Relaxed surfaces of InAs (F-43m)

Miller indices refer to the conventional cell with roughly a = 6.1 Å. A slab's termination, or an adsorbate's site, needn't be the most stable one. Unless it was free, the lattice is the bulk crystal's, which may come from another functional.

A (110) slab (7 As and 7 In atoms), relaxed in r2SCAN+rVV10:
14
Lattice="4.301 0 0 0 6.0825 0 0 0 27.2429" pbc="T T F"
As 2.15 1.63 6.905
In 0 0.348 7.643
In 2.15 2.932 9.218
As 0 4.459 9.346
As 2.15 1.455 11.441
In 0 6.003 11.499
In 2.15 2.94 13.621
As 0 4.463 13.621
In 0 6.003 15.744
As 2.15 1.455 15.802
As 0 4.459 17.897
In 2.15 2.932 18.025
In 0 0.348 19.6
As 2.15 1.63 20.338

A (100) slab (10 As and 10 In atoms), relaxed in r2SCAN+rVV10:
20
Lattice="6.0825 0 0 0 6.0825 0 0 0 29.5462" pbc="T T F"
In 0 0 8.386
As 1.755 1.754 8.572
As 4.327 4.329 8.572
In 3.041 0 10.195
In 0 3.041 10.191
As 4.571 1.514 11.733
As 1.511 4.569 11.733
In 3.041 3.041 13.239
In 0 0 13.266
As 1.53 1.521 14.773
As 4.552 4.562 14.773
In 3.041 0 16.307
In 0 3.041 16.281
As 4.571 1.528 17.813
As 1.511 4.555 17.813
In 0 0 19.355
In 3.041 3.041 19.351
As 1.755 1.288 20.974
As 4.327 4.795 20.974
In 0 3.041 21.16

A (110) slab (10 As and 10 In atoms), relaxed in r2SCAN+rVV10 with the first 4 atoms held:
20
Lattice="4.301 0 0 0 6.0825 0 0 0 33.6944" pbc="T T F"
In 0 0 15.772
As 2.15 1.521 15.772
In 2.15 3.041 17.922
As 0 4.562 17.922
As 2.15 1.705 6.901
In 0 0.427 7.646
In 2.15 3.01 9.212
As 0 4.538 9.351
As 2.15 1.531 11.433
In 0 6.08 11.509
In 2.15 3.024 13.603
As 0 4.546 13.638
As 2.15 1.505 20.057
In 0 6.065 20.091
In 2.15 3.038 22.185
As 0 4.572 22.262
As 2.15 1.497 24.343
In 0 6.052 24.483
In 2.15 3.468 26.049
As 0 4.747 26.793
